Relaxed point defects in MnTi3N4 (Pm-3m)

Each is one defect in a periodic cell, named by the atoms that it adds and removes. Nearby atoms may have rearranged, and its site needn't be the most stable one. Unless it was free, the lattice is the bulk crystal's, which may come from another functional.

One interstitial H atom (HMn8N32Ti24, net moment 28.8 μB), relaxed in r2SCAN with the lattice free:
65
Lattice="8.4782 -0.0108 -0.0073 4.2283 8.4665 -0.0136 8.4602 8.4512 8.4697" pbc="T T T"
Mn 4.252 8.422 0.003
N 10.594 8.454 -0.018
H 8.981 2.724 0.478
Ti 10.568 4.192 2.048
N 4.231 4.216 2.103
Ti 6.376 4.209 2.061
N 8.467 4.2 2.08
N 6.353 6.332 2.105
Ti 8.475 6.341 2.14
N 10.587 6.32 2.099
Ti 12.705 6.319 2.134
Ti 10.583 8.446 2.111
N 12.708 8.433 2.13
Ti 6.355 8.46 2.116
N 8.47 8.452 2.126
N 6.336 10.56 2.091
N 10.589 10.562 2.107
Ti 8.48 10.571 2.162
Ti 12.668 10.506 2.274
Mn 4.232 4.228 4.233
Mn 8.472 4.221 4.224
N 10.589 4.207 4.22
Ti 6.352 6.304 4.226
N 8.47 6.319 4.227
Ti 10.587 6.297 4.221
N 12.709 6.313 4.219
N 6.354 8.448 4.229
Mn 8.467 8.436 4.226
N 10.583 8.44 4.225
Mn 12.709 8.422 4.229
N 8.465 10.579 4.223
Ti 10.563 10.589 4.236
N 12.704 10.563 4.238
Ti 14.844 10.582 4.223
N 10.581 12.682 4.218
Ti 8.464 6.322 6.315
Ti 12.713 6.341 6.3
N 8.47 8.447 6.335
Ti 10.575 8.445 6.331
N 12.711 8.443 6.32
Ti 14.843 8.444 6.336
Ti 8.461 10.569 6.27
N 10.588 10.558 6.346
Ti 12.719 10.558 6.274
N 14.832 10.56 6.339
N 12.698 12.678 6.342
N 16.936 12.679 6.334
N 10.576 14.797 6.337
N 14.818 14.792 6.33
Ti 10.571 12.672 6.392
Ti 14.825 12.672 6.376
Ti 10.768 10.482 8.431
N 16.904 10.475 8.417
Mn 16.881 12.87 8.406
N 16.935 14.865 8.45
Mn 16.944 16.898 8.449
N 12.725 10.533 8.461
Ti 14.742 10.525 8.457
N 10.563 12.66 8.454
Mn 12.7 12.688 8.459
N 14.808 12.675 8.454
N 12.693 14.805 8.457
Ti 14.802 14.83 8.455
Ti 19.062 14.823 8.452
N 14.834 16.905 8.451
